Relaxed structures from a DFT study of a Si dangling bond (backed by two Si and one O) near the interface of La-doped HfO2/SiO2 on Si(001)

They can include metastable forms and reference structures, such as a clean host or a free molecule. Learned potentials proposed many of the starting structures, and made any amorphous part.

A periodic cell (H3Hf29La4O128Si122, charge -1), relaxed in HSE06:
286
Lattice="10.8885 0 0 0 10.8885 0 -0.2157 0.2866 38.3443" pbc="T T T"
Si 7.349 1.51 0.178
Si 3.593 9.454 0.33
Si 9.217 4.002 0.503
Si 4.313 4.369 0.506
Si 1.644 7.023 0.482
Si 9.943 10.038 0.542
Si 0.678 0.958 0.653
Si 5.539 2.648 1.512
Si 5.377 8.238 1.456
Si 7.921 5.584 1.62
Si 10.869 8.203 1.68
Si 2.509 0.03 1.788
Si 8.233 0.085 1.82
Si 10.737 2.793 1.837
Si 2.79 5.533 1.863
Si 4.04 1.423 2.936
Si 6.692 9.569 2.932
Si 6.754 4.09 3.019
Si 9.406 6.847 2.959
Si 1.318 4.151 3.078
Si 4.101 7.011 3.087
Si 1.255 9.533 3.178
Si 9.432 1.485 3.258
Si 5.366 0.055 4.333
Si 8.075 8.231 4.33
Si 2.7 2.772 4.377
Si 5.399 5.509 4.363
Si 10.794 5.529 4.369
Si 10.811 0.056 4.498
Si 8.036 2.826 4.52
Si 2.665 8.223 4.492
Si 4.018 4.17 5.735
Si 6.766 6.855 5.74
Si 1.335 1.423 5.785
Si 6.677 1.406 5.784
Si 9.464 4.185 5.785
Si 1.266 6.854 5.781
Si 4.033 9.618 5.774
Si 9.41 9.569 5.763
Si 5.342 2.802 7.124
Si 10.826 2.799 7.111
Si 2.642 5.492 7.113
Si 8.114 5.533 7.147
Si 5.391 8.223 7.097
Si 10.799 8.237 7.121
Si 8.071 10.936 7.114
Si 2.681 0.067 7.153
Si 4.004 1.45 8.51
Si 9.444 1.421 8.454
Si 1.291 4.146 8.483
Si 6.732 4.149 8.477
Si 4.015 6.864 8.457
Si 9.464 6.895 8.505
Si 1.292 9.586 8.487
Si 6.731 9.585 8.481
Si 5.396 0.088 9.828
Si 10.832 0.098 9.823
Si 8.065 2.754 9.831
Si -0.051 5.526 9.83
Si 5.372 5.514 9.834
Si 2.657 8.204 9.839
Si 8.091 8.245 9.847
Si 2.618 2.785 9.857
Si 9.465 4.127 11.116
Si 4.034 9.609 11.143
Si 1.272 1.445 11.25
Si 4 4.135 11.178
Si 1.315 6.838 11.236
Si 6.74 6.872 11.2
Si 9.453 9.643 11.158
Si 6.7 1.43 11.268
Si 8.103 5.429 12.474
Si 5.389 8.285 12.521
Si 10.814 8.281 12.478
Si 2.706 10.953 12.528
Si 5.26 2.781 12.618
Si 10.767 2.845 12.577
Si 2.673 5.421 12.603
Si 8.133 10.978 12.585
Si 9.486 6.824 13.741
Si 4.05 6.882 13.838
Si 1.3 9.638 13.834
Si 6.696 4.149 13.882
Si 6.769 9.614 13.93
Si 9.424 1.512 13.981
Si 1.299 4.057 14.042
Si 3.904 1.413 14.076
Si 0.316 0.471 15.068
Si 0.237 5.847 15.112
Si 7.932 7.912 15.074
Si 2.481 8.055 15.095
Si 5.63 5.789 15.171
Si 5.619 0.297 15.266
Si 7.764 2.619 15.304
Si 1.987 2.17 15.4
O 1.354 6.961 15.547
O 6.791 6.876 15.634
O 6.694 1.446 15.746
H 5.029 5.224 16.406
O 8.857 8.367 16.351
H -0.083 10.866 16.403
O 3.172 8.591 16.478
O 10.495 5.428 16.555
O 5.052 10.469 16.627
O 8.205 3.42 16.668
O 2.03 2.344 17.076
Si 3.801 9.774 17.359
O 2.662 10.836 17.697
Si 8.914 8.306 17.945
Si 10.525 5.628 18.133
Si 8.136 3.968 18.181
Si 1.918 1.25 18.301
O 7.243 5.311 18.365
O 9.451 9.729 18.436
O 9.888 7.1 18.544
O 7.445 7.975 18.52
O 0.376 0.806 18.609
O 9.619 4.41 18.691
O 1.109 5.598 18.793
O 4.323 9.157 18.767
O 7.507 2.806 19.087
O 5.204 6.705 19.095
Si 6.822 6.632 19.202
Si 10.317 10.67 19.43
O 2.568 1.689 19.713
Si 4.283 7.857 19.751
O 5.706 1.009 19.897
O 2.814 7.218 20.018
O 3.214 4.661 20.136
Si 2.055 5.78 20.089
Si 6.564 2.299 20.286
O 0.33 9.566 20.253
O 9.367 0.565 20.436
O 5.605 3.591 20.684
O 7.291 6.669 20.748
O 2.883 9.879 20.871
O 5.114 8.477 21.022
Hf 4.755 10.606 21.066
O 0.589 3.107 21.278
Si 4.27 4.3 21.31
O 1.068 5.672 21.399
La 9.945 7.423 21.502
Si 1.419 9.779 21.48
O 7.463 2.116 21.625
O 9.505 5.022 21.602
Hf 2.128 1.954 21.663
O 8.488 9.181 21.677
Si 0.06 4.428 21.99
Hf 8.372 0.293 22.118
O 4.905 5.574 22.072
O 1.083 0.301 22.226
Hf 6.788 8.313 22.339
O 6.339 10.411 22.326
O 3.922 0.917 22.355
O 3.471 3.402 22.375
La 7.327 4.638 22.447
O 1.092 8.547 22.425
O 7.818 6.81 23.167
O 9.628 0.58 23.558
O 0.035 4.176 23.574
O 2.648 6.814 23.702
O 10.215 7.458 23.772
O 5.293 8.127 23.837
O 1.962 1.979 23.922
Hf 4.488 6.362 23.928
O 5.791 2.477 24.114
Hf 3.993 1.724 24.244
O 6.166 5.096 24.425
Hf 1.161 7.877 24.445
O 7.552 9.116 24.352
Hf 0.47 0.812 24.54
Hf 8.645 7.488 24.992
O 1.341 9.925 24.96
O 4.176 10.779 25.042
Hf 5.87 9.7 25.317
Hf 10.72 4.309 25.539
O 0.79 6.06 25.46
O 9 5.495 25.595
O 10.399 2.162 25.75
Hf 6.017 3.632 25.771
O 4.175 5.89 25.869
O 4.224 2.677 26.198
O 2.23 7.949 26.303
O 9.817 8.491 26.271
O 7.727 2.957 26.41
O 4.8 8.649 26.606
Hf 2.77 9.883 26.591
O 1.941 0.886 26.711
O 6.667 10.871 26.693
O 1.517 4.033 26.812
Hf 2.314 5.959 26.799
O 7.415 7.395 26.826
O 6.325 5.029 27.328
Hf 5.394 6.842 27.376
Hf 9.178 1.982 27.46
O 9.881 4.098 27.552
Hf 8.304 5.456 27.559
O 9.686 10.916 27.779
Hf 3.22 1.965 27.855
Hf 9.005 8.798 28.037
O 4.076 10.874 27.98
O 3.791 5.954 28.307
O 1.089 6.147 28.428
O 1.722 9.571 28.444
Hf 6.155 0.333 28.575
O 9.234 6.816 28.7
O -0.128 2.143 28.816
Hf 0.689 4.063 28.818
O 7.612 1.788 28.959
O 5.04 2.106 29.084
O 7.415 9.6 29.072
O 2.52 3.373 29.155
Hf 0.349 11.062 29.207
O 5.775 7.215 29.32
O 8.018 4.658 29.445
O 10.35 9.161 29.52
O 2.274 0.919 29.598
Hf 1.14 7.747 29.73
O 3.199 8.005 29.849
Hf 3.243 10.032 30.007
Hf 6.699 3.293 30.162
O 5.254 10.192 30.177
Hf 4.124 6.168 30.261
O 5.095 4.422 30.536
O -0.052 4.633 30.664
Hf 6.466 8.61 30.674
Hf 9.091 5.885 30.838
O 2.183 5.746 30.867
O 8.111 7.608 30.919
O -0.169 7.141 31.047
O -0.107 0.535 31.193
La 3.576 2.357 31.182
O 1.499 9.264 31.209
O 6.098 2.007 31.666
O 1.174 2.893 31.762
Si 1.333 4.664 31.832
O 5.107 7.418 31.77
O 7.86 4.259 31.852
O 3.341 10.907 31.882
La 9.764 8.938 32.043
Si 0.047 1.785 32.215
O 9.445 2.348 32.33
O 7.265 9.572 32.488
O 2.923 4.279 32.598
O 9.262 6.544 32.95
Si 8.474 3.389 33.085
Hf 2.295 9.711 33.102
O 0.635 5.22 33.166
Si 6.023 1.955 33.292
Si 4.628 7.429 33.341
O 3.105 7.943 33.368
O 4.813 3.023 33.62
O 0.528 1.312 33.705
O 5.777 0.444 33.802
Si 3.968 4.435 33.825
O 4.775 5.854 33.758
O 7.37 2.556 33.915
Si 10.133 5.607 33.909
O 0.301 9.721 33.885
Si 6.491 9.851 33.901
O 5.509 8.558 34.104
O 9.297 4.237 34.155
O 3.053 10.66 34.655
Si 0.043 11.073 34.803
O 7.404 9.894 35.239
O 9.421 0.519 35.264
O 3.293 4.423 35.255
O 10.506 6.187 35.354
O 2.729 2.01 36.04
Si 2.616 0.394 36.06
O 0.995 10.984 36.099
O 0.966 4.086 36.327
Si 8.25 10.819 36.274
Si 2.5 3.568 36.366
Si 0.097 5.415 36.697
O 7.26 0.983 37.047
O 3.47 10.633 37.273
O 9.071 9.98 37.388
O 9.711 4.964 37.544
O 0.957 6.497 37.501
H 0.802 1.782 37.67
O 3.129 3.887 37.789
O 5.064 5.735 38.128
O 8.036 3.114 38.228
Si 6.274 6.944 38.279
O 2.407 8.485 38.256

A periodic cell (H7Hf58La8O256Si244, charge +1), relaxed in HSE06:
573
Lattice="10.8885 10.8885 0 -10.8885 10.8885 0 -0.2157 0.2866 38.3443" pbc="T T T"
O 5.329 5.507 0.042
Si -3.546 12.372 0.154
Si 7.346 12.396 0.153
Si -4.464 6.607 0.334
Si -7.339 9.471 0.292
Si 3.489 9.509 0.276
Si -1.631 14.824 0.44
Si -1.646 3.974 0.467
Si 1.617 7.021 0.468
Si -0.966 10.035 0.518
Si 9.927 10.038 0.526
Si 4.297 15.247 0.522
Si 1.631 17.909 0.47
Si 0.675 0.953 0.629
Si 4.261 4.314 0.566
Si 0.665 11.844 0.617
Si 6.285 6.525 0.845
Si -5.582 8.323 1.53
Si -5.366 13.485 1.515
Si 5.535 13.523 1.504
Si 5.274 8.461 1.579
Si -2.878 5.511 1.71
Si -0.024 8.217 1.674
Si -0.005 19.115 1.677
Si -0.144 2.781 1.826
Si -8.392 10.923 1.78
Si -2.656 10.976 1.815
Si 2.485 10.951 1.792
Si 8.246 11.001 1.814
Si -0.137 13.668 1.833
Si -2.78 16.35 1.8
Si 2.734 5.518 1.867
Si 2.769 16.419 1.858
Si 4.042 12.318 2.938
Si -1.455 6.877 2.997
Si -4.174 9.591 2.966
Si 6.75 9.638 3.011
Si -6.864 12.291 2.956
Si 6.728 14.949 3.044
Si -1.409 17.797 3.042
Si 1.294 4.135 3.102
Si 4.078 6.946 3.119
Si -6.812 6.983 3.112
Si -4.177 14.904 3.067
Si 1.315 15.04 3.082
Si 1.256 9.535 3.171
Si 1.261 20.43 3.186
Si -1.448 1.495 3.265
Si -1.45 12.365 3.253
Si 2.691 2.762 4.393
Si -5.49 5.503 4.389
Si -0.095 5.527 4.398
Si 5.411 5.486 4.411
Si -2.81 8.235 4.363
Si 8.086 8.24 4.39
Si -5.53 10.941 4.362
Si 5.355 10.972 4.376
Si 2.694 13.657 4.386
Si -0.067 16.408 4.415
Si -8.221 8.231 4.505
Si 2.67 8.241 4.502
Si -0.07 10.942 4.505
Si 10.816 10.95 4.507
Si 8.046 13.717 4.536
Si -2.827 13.69 4.552
Si 1.332 1.42 5.805
Si -1.43 4.188 5.81
Si 4.007 4.152 5.761
Si 1.28 6.85 5.789
Si -4.124 6.853 5.759
Si 6.77 6.853 5.772
Si -6.857 9.614 5.799
Si -1.468 9.575 5.779
Si 4.038 9.62 5.797
Si 9.428 9.588 5.797
Si -4.213 12.288 5.804
Si 1.335 12.309 5.795
Si 6.685 12.311 5.809
Si -1.423 15.074 5.812
Si 4.013 15.052 5.75
Si 1.286 17.747 5.808
Si -0.065 2.798 7.13
Si 2.645 5.491 7.134
Si -5.498 8.22 7.12
Si -0.077 8.239 7.134
Si 5.389 8.222 7.123
Si -2.812 10.935 7.135
Si 8.072 10.945 7.14
Si -5.543 13.684 7.148
Si -0.06 13.681 7.131
Si 5.34 13.696 7.148
Si 2.65 16.378 7.138
Si -0.078 19.126 7.146
Si -2.778 5.535 7.172
Si -8.209 10.954 7.175
Si 2.676 10.955 7.172
Si -2.772 16.417 7.178
Si 1.29 4.144 8.498
Si -1.416 6.894 8.516
Si 4.015 6.862 8.477
Si -4.156 9.583 8.496
Si 1.294 9.586 8.507
Si 6.733 9.586 8.498
Si -6.884 12.333 8.529
Si -1.443 12.309 8.473
Si 4.005 12.335 8.525
Si 9.445 12.314 8.477
Si -4.157 15.033 8.499
Si 1.292 15.032 8.498
Si 6.731 15.04 8.499
Si -1.418 17.783 8.523
Si 4.019 17.751 8.479
Si 1.296 20.475 8.512
Si -0.057 0.098 9.844
Si -0.05 5.524 9.847
Si -5.491 10.972 9.848
Si -0.057 10.985 9.843
Si 5.395 10.974 9.848
Si -0.049 16.41 9.849
Si 2.62 2.784 9.872
Si 5.371 5.511 9.854
Si -2.791 8.246 9.859
Si 2.658 8.204 9.86
Si 8.094 8.245 9.863
Si -2.822 13.64 9.853
Si 8.064 13.644 9.853
Si 2.62 13.671 9.872
Si 5.372 16.402 9.857
Si 2.661 19.091 9.861
Si -1.423 4.127 11.13
Si -1.422 15.013 11.131
Si -4.144 6.874 11.211
Si -6.853 9.607 11.161
Si -1.436 9.642 11.173
Si 4.034 9.607 11.16
Si 9.452 9.643 11.173
Si -6.888 15.021 11.192
Si 4 15.021 11.191
Si -4.148 17.761 11.211
Si 1.272 1.446 11.264
Si 1.317 6.834 11.252
Si -4.188 12.316 11.284
Si 1.272 12.333 11.263
Si 6.7 12.317 11.284
Si 1.318 17.722 11.253
Si -2.783 5.428 12.486
Si -5.497 8.283 12.535
Si -0.076 8.279 12.491
Si 5.389 8.283 12.535
Si -8.182 10.953 12.543
Si 2.706 10.953 12.544
Si -2.785 16.315 12.485
Si -0.076 19.167 12.49
Si -0.122 2.846 12.592
Si 2.676 5.417 12.619
Si -2.755 10.974 12.601
Si 8.133 10.975 12.6
Si -5.629 13.671 12.635
Si -0.121 13.733 12.593
Si 5.258 13.671 12.635
Si 2.677 16.304 12.619
Si -1.402 6.822 13.749
Si -1.403 17.71 13.748
Si -6.837 6.878 13.846
Si 4.051 6.879 13.847
Si -9.591 9.636 13.841
Si 1.297 9.636 13.843
Si -4.12 9.61 13.939
Si 6.768 9.61 13.939
Si -4.192 15.037 13.89
Si 6.696 15.037 13.89
Si -1.465 1.509 13.989
Si -1.465 12.397 13.99
Si 1.301 4.055 14.051
Si -6.987 12.305 14.086
Si 3.901 12.305 14.087
Si 1.301 14.942 14.052
Si 0.234 5.843 15.123
Si -2.954 7.91 15.085
Si 2.481 8.054 15.104
Si -10.576 11.353 15.079
Si 0.312 11.353 15.08
Si 0.234 16.732 15.122
Si -2.955 18.799 15.084
Si 2.481 18.942 15.102
Si -5.259 5.785 15.184
Si -5.259 16.674 15.184
Si -5.27 11.185 15.275
Si 5.619 11.184 15.276
Si -3.123 13.509 15.316
Si 7.765 13.509 15.315
Si -8.905 13.058 15.412
Si 1.984 13.058 15.413
O 1.354 6.958 15.541
O 1.354 17.847 15.539
O -4.1 6.874 15.631
O -4.1 17.763 15.631
O -4.193 12.334 15.742
O 6.695 12.334 15.741
O -2.024 8.367 16.347
O -2.025 19.256 16.347
H -0.099 10.852 16.407
H -5.864 16.106 16.414
H 5.024 16.106 16.414
H -0.099 21.741 16.405
O -7.715 8.594 16.473
O 3.174 8.594 16.475
O -0.398 5.424 16.555
O -5.836 10.464 16.625
O 5.053 10.464 16.626
O -0.399 16.313 16.555
O -2.679 3.424 16.665
O -2.679 14.313 16.665
O 2.026 2.352 17.075
O 2.027 13.24 17.076
Si -7.092 9.778 17.364
Si 3.797 9.778 17.365
O -8.23 10.846 17.673
O 2.659 10.847 17.674
Si -1.974 8.308 17.947
Si -1.975 19.197 17.946
Si -0.366 5.625 18.139
Si -0.366 16.514 18.138
Si -2.757 3.97 18.185
Si -2.757 14.859 18.185
O -3.649 5.314 18.349
Si -8.974 12.14 18.303
Si 1.915 12.14 18.304
O -3.649 16.203 18.349
O -1.437 9.732 18.424
O 9.451 9.733 18.424
O -1.001 7.1 18.538
O -3.448 7.975 18.503
O 7.441 7.975 18.503
O -1.001 17.989 18.537
O 0.372 0.807 18.595
O 0.372 11.695 18.595
O -1.274 4.407 18.69
O -1.273 15.296 18.69
O 1.11 5.594 18.782
O -6.575 9.159 18.765
O 4.314 9.159 18.766
O 1.111 16.483 18.781
O -5.69 6.709 19.078
O 5.199 6.709 19.079
O -3.394 13.692 19.074
O 7.494 13.691 19.073
Si -4.072 6.633 19.192
Si -4.071 17.522 19.193
Si -0.576 10.674 19.425
Si 10.313 10.674 19.425
Si -6.61 7.854 19.747
Si 4.279 7.855 19.748
O -8.319 12.574 19.708
O 2.569 12.574 19.709
O -5.187 11.89 19.888
O 5.701 11.89 19.889
O 2.81 7.217 20.01
O 2.809 18.105 20.009
O 3.209 4.658 20.134
Si 2.052 5.779 20.085
O 3.208 15.547 20.132
Si 2.052 16.667 20.084
O 0.327 9.572 20.245
O 0.327 20.46 20.245
Si -4.335 13.185 20.278
Si 6.554 13.184 20.278
O -1.528 11.46 20.423
O 9.36 11.46 20.424
O -3.601 6.668 20.735
O -5.292 14.476 20.674
O 5.597 14.476 20.673
O -3.6 17.557 20.736
O -8.01 9.879 20.866
O 2.878 9.88 20.866
O -5.777 8.475 21.013
O 5.112 8.475 21.015
Hf -6.138 10.604 21.064
Hf 4.75 10.604 21.065
O 0.587 3.11 21.257
O 0.587 13.998 21.26
Si -6.621 15.188 21.307
Si 4.267 15.188 21.305
O 1.06 5.675 21.388
O 1.059 16.563 21.387
La -0.948 7.422 21.499
Si -9.474 9.782 21.475
Si 1.414 9.782 21.475
La -0.948 18.31 21.5
O -1.39 5.02 21.586
O -3.433 13.004 21.614
O 7.456 13.004 21.614
O -1.39 15.908 21.589
O -2.411 9.182 21.656
O 8.479 9.182 21.658
Hf -8.766 12.847 21.661
Hf 2.122 12.847 21.662
Si 0.052 4.427 21.973
Si 0.053 15.315 21.975
O 4.905 5.575 22.063
Hf -2.528 11.18 22.104
Hf 8.361 11.181 22.105
O 4.904 16.464 22.06
O -9.812 11.193 22.22
O 1.076 11.193 22.221
Hf -4.103 8.31 22.329
Hf 6.786 8.311 22.33
O -4.559 10.41 22.332
O 6.331 10.41 22.332
O -6.971 11.81 22.345
O 3.917 11.809 22.347
La -3.564 4.632 22.443
O 1.086 8.551 22.42
O -7.418 14.293 22.376
O 3.47 14.293 22.375
La -3.563 15.519 22.444
O 1.085 19.44 22.42
O -3.072 6.807 23.153
O -3.071 17.697 23.154
O -1.274 11.463 23.543
O 9.617 11.464 23.544
O 0.029 4.17 23.556
O 0.033 15.06 23.558
O 2.645 6.817 23.696
O 2.644 17.705 23.694
O -0.675 7.453 23.762
O -5.6 8.13 23.824
O 5.289 8.131 23.826
O -0.675 18.342 23.764
Hf 4.485 6.366 23.916
O -8.932 12.868 23.916
O 1.956 12.868 23.917
Hf 4.484 17.254 23.914
O -5.091 13.367 24.108
O 5.796 13.362 24.11
Hf -6.896 12.624 24.227
Hf 3.99 12.621 24.23
O -3.336 9.11 24.342
O 7.553 9.11 24.345
O -4.727 5.097 24.419
Hf 1.156 7.88 24.437
O -4.724 15.989 24.422
Hf 1.157 18.768 24.438
Hf 0.459 0.807 24.516
Hf 0.457 11.695 24.515
Hf -2.247 7.48 24.978
O -9.549 9.93 24.953
O 1.338 9.931 24.954
O -6.726 10.789 25.033
O 4.161 10.788 25.037
Hf -2.246 18.369 24.979
Hf -5.021 9.713 25.288
Hf 5.868 9.713 25.291
O 0.79 6.057 25.446
O 0.791 16.946 25.449
Hf -0.166 4.305 25.519
Hf -0.164 15.194 25.521
O -1.889 5.485 25.573
O -1.887 16.374 25.574
O -0.494 2.158 25.732
O -0.493 13.046 25.732
Hf -4.876 14.524 25.763
Hf 6.011 14.522 25.763
O 4.179 5.895 25.86
O 4.176 16.785 25.858
O -6.672 13.568 26.185
O 4.216 13.566 26.188
O 2.232 7.952 26.293
O -1.064 8.474 26.26
O 2.231 18.841 26.296
O -1.065 19.365 26.261
O -3.159 13.876 26.422
O 7.727 13.874 26.423
O -6.079 8.66 26.588
O 4.812 8.659 26.591
Hf -8.115 9.885 26.573
Hf 2.772 9.884 26.575
O -4.222 10.885 26.665
O 6.667 10.886 26.666
O -8.966 11.765 26.741
O 1.921 11.762 26.75
O 1.525 4.027 26.798
Hf 2.316 5.96 26.778
O -3.469 7.38 26.813
O 1.525 14.916 26.802
Hf 2.316 16.848 26.782
O -3.467 18.269 26.818
O -4.578 5.028 27.325
O -4.576 15.916 27.328
Hf -1.706 1.982 27.444
Hf -5.493 6.848 27.356
Hf 5.396 6.848 27.359
Hf -1.704 12.871 27.444
O -1.001 4.094 27.532
Hf -2.596 5.435 27.531
O -0.997 14.984 27.534
Hf -2.593 16.324 27.531
O -1.196 10.911 27.759
O 9.69 10.911 27.762
Hf -7.67 12.857 27.839
Hf 3.219 12.856 27.844
Hf -1.873 8.783 28.02
O -6.809 10.876 27.97
O 4.081 10.875 27.975
Hf -1.874 19.673 28.021
O 3.786 5.97 28.297
O 3.79 16.852 28.295
O 1.082 6.147 28.403
O -9.152 9.562 28.443
O 1.742 9.557 28.445
O 1.089 17.034 28.413
Hf -4.724 11.219 28.549
Hf 6.166 11.22 28.552
O -1.672 6.796 28.696
O -1.664 17.685 28.696
O -0.126 2.143 28.802
Hf 0.69 4.063 28.788
O -0.126 13.03 28.803
Hf 0.691 14.95 28.796
O -3.27 12.664 28.947
O -3.47 9.589 29.045
O 7.417 9.589 29.045
O 7.618 12.665 28.951
O 2.523 3.377 29.15
O -5.84 12.995 29.072
O 5.048 12.995 29.078
Hf -10.527 11.062 29.17
Hf 0.363 11.059 29.166
O 2.524 14.263 29.152
O -5.11 7.213 29.308
O 5.779 7.211 29.312
O -2.867 4.636 29.424
O -2.861 15.527 29.423
O -0.524 9.156 29.498
O -0.526 20.048 29.503
O -8.605 11.809 29.595
O 2.282 11.808 29.599
Hf 1.168 7.727 29.72
Hf 1.159 18.625 29.714
O -7.675 8.01 29.854
O 3.224 8.015 29.863
Hf -7.629 10.033 29.982
Hf 3.264 10.036 29.981
Hf -4.184 14.173 30.135
Hf 6.7 14.172 30.141
Hf 4.134 6.162 30.244
O -5.622 10.198 30.163
O 5.27 10.2 30.168
Hf 4.133 17.05 30.242
O -5.782 15.308 30.516
O 5.101 15.306 30.527
O -0.042 4.628 30.65
Hf -4.422 8.608 30.645
Hf 6.469 8.608 30.647
O -0.045 15.52 30.655
O 2.168 5.792 30.833
Hf -1.8 5.889 30.794
Hf -1.796 16.78 30.792
O -2.779 7.61 30.918
O 2.184 16.651 30.851
O -2.771 18.507 30.911
O -0.174 7.135 31.015
O -0.167 18.026 31.02
La -7.303 13.237 31.146
O -0.078 0.537 31.177
O 1.491 9.241 31.22
O -0.09 11.422 31.172
La 3.582 13.241 31.157
O 1.495 20.133 31.218
O -4.788 12.901 31.662
O 6.096 12.903 31.67
O 1.193 2.904 31.77
O -3.02 4.269 31.838
Si 1.338 4.681 31.789
O -5.774 7.418 31.763
O 5.123 7.411 31.77
O 1.184 13.786 31.761
O -3.023 15.16 31.836
Si 1.336 15.559 31.805
O -7.533 10.889 31.872
O 3.354 10.886 31.873
La -1.11 8.945 31.989
La -1.106 19.836 31.993
Si 0.058 1.792 32.191
Si 0.049 12.677 32.185
O -1.438 2.344 32.304
O -1.444 13.234 32.308
O 2.969 4.319 32.513
O -3.623 9.584 32.477
O 7.269 9.581 32.484
O 2.946 15.178 32.565
O -1.608 6.554 32.938
O -1.617 17.446 32.934
Si -2.4 3.395 33.058
O 0.674 5.23 33.149
Hf -8.592 9.699 33.069
Hf 2.293 9.693 33.063
Si -2.408 14.287 33.057
O 0.659 16.114 33.156
Si -6.252 7.432 33.327
Si 4.642 7.431 33.331
Si -4.857 12.856 33.281
Si 6.035 12.858 33.291
O -7.776 7.94 33.379
O 3.119 7.94 33.38
O -6.069 13.921 33.63
O 4.827 13.922 33.649
O 0.516 1.329 33.702
O 0.512 12.212 33.693
Si 3.977 4.449 33.767
O 4.796 5.861 33.782
O -5.096 11.348 33.816
O 5.796 11.347 33.823
Si 3.979 15.335 33.795
O 4.792 16.75 33.769
Si -0.73 5.607 33.866
O 0.3 9.719 33.882
Si -4.401 9.856 33.876
Si 6.493 9.856 33.884
O -3.509 13.462 33.907
O 7.389 13.457 33.908
Si -0.743 16.5 33.867
O 0.304 20.613 33.885
O -1.557 4.234 34.129
O -5.376 8.561 34.105
O 5.519 8.558 34.115
O -1.574 15.129 34.134
O -7.828 10.682 34.631
O 3.056 10.685 34.623
Si -10.839 11.077 34.781
Si 0.041 11.075 34.772
O 3.206 4.431 35.157
O -3.498 9.877 35.239
O 7.394 9.877 35.249
O 3.253 15.338 35.212
O -0.36 6.173 35.331
O -1.464 11.405 35.276
O 9.432 11.402 35.288
O -0.38 17.076 35.331
Si -8.27 11.291 36.024
Si 2.605 11.308 36.003
O -9.889 11.005 36.093
O 0.99 11.008 36.085
O -8.136 12.906 36.085
O 2.735 12.918 36.059
Si -2.642 10.805 36.244
Si 2.505 3.582 36.311
Si 8.249 10.81 36.254
Si 2.503 14.48 36.332
O 0.963 4.064 36.395
O 0.957 14.97 36.368
Si 0.092 5.41 36.671
Si 0.085 16.308 36.663
O -3.629 11.86 37.042
O 7.26 11.862 37.048
O 3.45 10.641 37.24
O -7.419 10.628 37.253
H -4.044 7.418 37.444
O -1.853 9.956 37.389
O 9.029 9.952 37.401
O -1.199 4.993 37.529
O 0.94 6.495 37.499
O -1.216 15.869 37.51
O 0.91 17.388 37.512
H 0.806 12.686 37.65
H 0.804 1.789 37.656
O 3.237 3.987 37.677
O 3.169 14.826 37.742
O -2.873 3.126 38.214
O -2.905 14.016 38.217
O 5.098 16.646 38.218
O 2.41 19.356 38.245
O 2.419 8.463 38.255
